Relaxed crystal structures

BeMoN2 (R3m), relaxed in r2SCAN:
{"group": "R3m", "cell": {"a": 2.84, "c": 15.109}, "sites": [["Be", "3a", 0, 0, 0.4627], ["Mo", "3a", 0, 0, -0.0144], ["N", "3a", 0, 0, 0.7447], ["N", "3a", 0, 0, 0.5703]]}

BeFeN2 (Pna21), relaxed in r2SCAN:
{"group": "Pna2_1", "cell": {"a": 5.091, "b": 6.065, "c": 4.566}, "sites": [["Be", "4a", 0.0795, 0.6245, 0], ["Fe", "4a", 0.0781, 0.1282, -0.0088], ["N", "4a", 0.0927, 0.1396, 0.3858], ["N", "4a", 0.0794, 0.6116, 0.382]]}

BeCrN2 (R3m), relaxed in r2SCAN:
{"group": "R3m", "cell": {"a": 2.68, "c": 14.605}, "sites": [["Be", "3a", 0, 0, 0.4775], ["Cr", "3a", 0, 0, 0.0019], ["N", "3a", 0, 0, 0.7564], ["N", "3a", 0, 0, 0.5895]]}

MgSnN2 (P4/mmm), no spin, relaxed in r2SCAN:
{"group": "P4/mmm", "cell": {"a": 3.208, "c": 4.292}, "sites": [["Mg", "1a", 0, 0, 0], ["Sn", "1d", 0.5, 0.5, 0.5], ["N", "1c", 0.5, 0.5, 0], ["N", "1b", 0, 0, 0.5]]}

BeMoN2 (Pnnm), relaxed in r2SCAN:
{"group": "Pnnm", "cell": {"a": 5.032, "b": 9.991, "c": 2.811}, "sites": [["Be", "4g", 0.7088, 0.0386, 0], ["Mo", "4g", 0.0157, 0.2446, 0], ["N", "4g", 0.3632, 0.1229, 0], ["N", "4g", 0.3295, 0.3823, 0]]}
